Relaxed structures: Cmcm VB(111) on P4/nmm ZrSiS(001)

5 cells of VB(111) on 7 of ZrSiS(001), with [11-2] along [110]; the film is strained by +4.2% and −3.6% in the plane and +0.3% along its normal. The learned potential PET-MAD placed the film on the substrate, for up to three pairs of terminations. DFT then relaxed up to 6 Å on each side of the interface, with the rest of the substrate held and the rest of the film rigid, and the same atoms of each slab alone.

The interface (60 B, 28 S, 28 Si, 60 V and 28 Zr atoms), relaxed in r2SCAN+rVV10:
204
Lattice="3.5438 3.5438 0 -14.1752 10.6314 0 0 0 40.32" pbc="T T F"
S -1.771 3.546 6.74
S 1.773 3.546 6.74
S -8.859 7.09 6.74
S -5.315 7.09 6.74
S -1.771 7.09 6.74
S -12.402 10.634 6.74
S -8.859 10.634 6.74
Zr 0.002 1.774 7.695
Zr -7.086 5.317 7.695
Zr -3.542 5.317 7.695
Zr 0.002 5.317 7.695
Zr -10.63 8.861 7.695
Zr -7.086 8.861 7.695
Zr -10.63 12.405 7.695
Si -1.772 1.772 9.857
Si 1.772 1.772 9.857
Si -3.546 3.545 9.856
Si -0.002 3.545 9.856
Si 3.542 3.545 9.856
Si -5.316 5.316 9.857
Si -1.772 5.316 9.857
Si -7.089 7.088 9.856
Si -3.546 7.088 9.856
Si -8.86 8.859 9.857
Si -5.316 8.859 9.857
Si -10.633 10.632 9.856
Si -7.09 10.632 9.856
Si -8.86 12.403 9.857
Zr -1.772 3.544 12.018
Zr 1.772 3.544 12.018
Zr -8.859 7.088 12.018
Zr -5.316 7.088 12.018
Zr -1.772 7.088 12.018
Zr -12.403 10.631 12.018
Zr -8.86 10.631 12.018
S 0 1.772 12.902
S -7.088 5.316 12.902
S -3.544 5.316 12.902
S 0 5.316 12.902
S -10.631 8.86 12.902
S -7.088 8.86 12.902
S -10.631 12.403 12.902
S -1.772 3.544 14.884
S 1.772 3.544 14.884
S -8.859 7.088 14.884
S -5.316 7.088 14.884
S -1.772 7.088 14.884
S -12.403 10.631 14.884
S -8.86 10.631 14.884
Zr 0 1.772 15.768
Zr -7.088 5.316 15.768
Zr -3.544 5.316 15.768
Zr 0 5.316 15.768
Zr -10.631 8.86 15.768
Zr -7.088 8.86 15.768
Zr -10.631 12.403 15.768
Si -1.758 1.794 17.942
Si -3.544 3.546 17.939
Si 0.025 3.563 17.945
Si -5.318 5.297 17.946
Si -1.782 5.31 17.942
Si -7.113 7.078 17.933
Si -3.563 7.074 17.945
Si -5.337 8.838 17.948
Si -14.135 10.657 17.949
Si -8.856 8.858 17.966
Si -10.611 10.649 17.958
Si -7.091 10.632 17.961
Si -12.364 12.438 17.956
Si -8.839 12.421 17.971
Zr -1.792 3.564 20.108
Zr 1.839 3.603 20.111
Zr -8.848 7.046 20.097
Zr -5.37 7.064 20.054
Zr -1.794 7.055 20.075
Zr -12.349 10.701 20.156
Zr -8.832 10.658 20.161
S 0.088 1.877 20.887
S -3.564 8.725 20.947
S -0.018 5.324 20.966
S -3.673 5.309 21.117
S -7.103 8.82 21.14
S -10.575 8.885 21.077
S -10.499 12.524 21.085
B -2.724 4.829 22.8
B -7.111 5.678 22.781
B -7.896 9.93 22.809
V 1.202 1.983 22.925
B 1.492 4.119 22.866
V -3.699 6.993 22.884
B -12.078 10.617 22.867
V -8.749 11.987 22.886
V -3.029 2.663 23.034
V -8.054 7.706 23.07
V -5.752 9.025 23.334
V -10.001 9.663 23.33
V -10.682 13.867 23.322
V -0.729 4.016 23.352
V -4.939 4.707 23.371
B -1.704 6.074 23.446
B -5.96 6.81 23.423
B -1.022 1.801 23.5
B -6.732 11.022 23.493
B -10.963 11.693 23.562
B -1.857 2.747 24.829
B -2.575 7.013 24.778
B -6.817 7.724 24.806
B -11.115 8.424 24.802
B -11.805 12.669 24.83
V -7.09 5.521 24.948
V 1.4 4.086 25.006
V -2.863 4.825 24.974
V -7.834 9.777 25.002
V -12.1 10.467 25.004
V 0.161 1.872 25.379
V -0.543 6.133 25.38
V -4.784 6.86 25.358
V -9.062 7.563 25.379
V -9.772 11.8 25.387
B -5.064 4.65 25.548
B -5.769 8.908 25.546
B -0.81 3.938 25.558
B -10.049 9.603 25.551
B -10.748 13.855 25.553
B -1.681 4.872 26.848
B -5.93 5.587 26.836
B 2.574 4.163 26.859
B -6.64 9.833 26.851
B -10.895 10.54 26.857
V -1.958 2.676 27.031
V -2.671 6.935 27.012
V -6.914 7.634 27.018
V -7.634 11.888 27.024
V -11.882 12.597 27.026
V 0.36 4 27.432
V -3.891 4.709 27.422
V -4.598 8.965 27.422
V -8.855 9.667 27.428
V -13.11 10.378 27.432
B 0.084 1.802 27.606
B -0.624 6.054 27.606
B -4.877 6.763 27.606
B -9.13 7.472 27.606
B -9.838 11.724 27.606
B -0.783 2.738 28.897
B -1.491 6.991 28.897
B -5.744 7.7 28.897
B -9.996 8.408 28.897
B -10.705 12.661 28.897
V 2.483 4.083 29.066
V -1.769 4.791 29.066
V -6.022 5.5 29.066
V -6.73 9.753 29.066
V -10.983 10.461 29.066
V 1.263 1.863 29.474
V -2.99 2.572 29.474
V -3.698 6.824 29.474
V -7.951 7.533 29.474
V -8.66 11.786 29.474
B 0.272 3.92 29.644
B -3.981 4.629 29.644
B -4.689 8.882 29.644
B -8.942 9.59 29.644
B -13.195 10.299 29.644
B 0.12 0.607 30.934
B -0.589 4.86 30.934
B -4.841 5.568 30.934
B -5.55 9.821 30.934
B -9.803 10.53 30.934
V -0.867 2.666 31.125
V -1.576 6.919 31.125
V -5.829 7.628 31.125
V -10.081 8.336 31.125
V -10.79 12.589 31.125
V 1.459 3.975 31.507
V -2.793 4.684 31.507
V -7.046 5.393 31.507
V -7.754 9.645 31.507
V -12.007 10.354 31.507
B 1.165 1.788 31.691
B -3.087 2.497 31.691
B -3.796 6.75 31.691
B -8.049 7.458 31.691
B -8.757 11.711 31.691
V 0.031 0.522 33.107
B 0.332 2.722 33.097
B -3.92 3.431 33.097
V -0.678 4.775 33.107
V -4.931 5.483 33.107
B -4.629 7.683 33.097
B -8.882 8.392 33.097
V -5.639 9.736 33.107
V -9.892 10.445 33.107
B -9.59 12.645 33.097
V -1.905 2.536 33.483
V -2.614 6.788 33.483
V -6.867 7.497 33.483
V -7.576 11.749 33.483
V -11.828 12.458 33.483
B 1.425 3.933 33.699
B -2.828 4.641 33.699
B -7.081 5.35 33.699
B -7.789 9.603 33.699
B -12.042 10.311 33.699

The strained slab of Cmcm VB(111) alone (60 B and 60 V atoms), relaxed in r2SCAN+rVV10:
120
Lattice="3.5438 3.5438 0 -14.1752 10.6314 0 0 0 24" pbc="T T F"
B 1.469 4.207 6.543
B -2.783 4.916 6.543
B -7.036 5.625 6.543
B -7.745 9.877 6.543
B -11.997 10.586 6.543
V 1.252 2.056 6.724
V -3 2.765 6.724
V -3.709 7.018 6.724
V -7.961 7.726 6.724
V -8.67 11.979 6.724
B -0.972 1.86 7.128
B -1.681 6.113 7.128
B -5.934 6.822 7.128
B -6.643 11.074 7.128
B -10.895 11.783 7.128
V -0.686 4.052 7.151
V -4.939 4.761 7.151
V -5.647 9.014 7.151
V -9.9 9.722 7.151
V -10.609 13.975 7.151
B -1.832 2.793 8.547
B -2.54 7.046 8.547
B -6.793 7.755 8.547
B -11.046 8.463 8.547
B -11.754 12.716 8.547
V 1.427 4.144 8.726
V -2.825 4.853 8.726
V -7.078 5.562 8.726
V -7.787 9.815 8.726
V -12.039 10.523 8.726
V 0.198 1.926 9.118
V -0.511 6.179 9.118
V -4.764 6.888 9.118
V -9.016 7.596 9.118
V -9.725 11.849 9.118
B -0.786 3.976 9.316
B -5.038 4.685 9.316
B -5.747 8.938 9.316
B -9.999 9.646 9.316
B -10.708 13.899 9.316
B 2.601 4.205 10.6
B -1.651 4.914 10.6
B -5.904 5.623 10.6
B -6.613 9.875 10.6
B -10.866 10.584 10.6
V -1.935 2.714 10.77
V -2.643 6.967 10.77
V -6.896 7.675 10.77
V -11.149 8.384 10.77
V -11.857 12.637 10.77
V 0.388 4.042 11.18
V -3.865 4.751 11.18
V -4.573 9.004 11.18
V -8.826 9.712 11.18
V -13.078 10.421 11.18
B 0.112 1.841 11.356
B -0.597 6.093 11.356
B -4.849 6.802 11.356
B -9.102 7.511 11.356
B -9.81 11.764 11.356
B -0.755 2.777 12.647
B -1.463 7.03 12.647
B -5.716 7.739 12.647
B -9.969 8.447 12.647
B -10.677 12.7 12.647
V 2.511 4.122 12.816
V -1.741 4.83 12.816
V -5.994 5.539 12.816
V -6.703 9.792 12.816
V -10.955 10.501 12.816
V 1.291 1.902 13.224
V -2.962 2.611 13.224
V -3.67 6.863 13.224
V -7.923 7.572 13.224
V -8.632 11.825 13.224
B 0.3 3.959 13.394
B -3.953 4.668 13.394
B -4.662 8.921 13.394
B -8.914 9.63 13.394
B -13.167 10.338 13.394
B 0.148 0.646 14.684
B -0.561 4.899 14.684
B -4.814 5.607 14.684
B -5.522 9.86 14.684
B -9.775 10.569 14.684
V -0.839 2.705 14.875
V -1.548 6.958 14.875
V -5.801 7.667 14.875
V -10.053 8.375 14.875
V -10.762 12.628 14.875
V 1.487 4.014 15.257
V -2.765 4.723 15.257
V -7.018 5.432 15.257
V -7.727 9.684 15.257
V -11.979 10.393 15.257
B 1.193 1.828 15.441
B -3.059 2.536 15.441
B -3.768 6.789 15.441
B -8.021 7.498 15.441
B -8.73 11.75 15.441
B 0.36 2.761 16.847
B -3.892 3.47 16.847
B -4.601 7.723 16.847
B -8.854 8.431 16.847
B -9.562 12.684 16.847
V 0.059 0.561 16.857
V -0.65 4.814 16.857
V -4.903 5.522 16.857
V -5.612 9.775 16.857
V -9.864 10.484 16.857
V -1.878 2.575 17.233
V -2.586 6.827 17.233
V -6.839 7.536 17.233
V -7.548 11.789 17.233
V -11.8 12.497 17.233
B 1.452 3.972 17.449
B -2.8 4.681 17.449
B -7.053 5.389 17.449
B -7.761 9.642 17.449
B -12.014 10.351 17.449
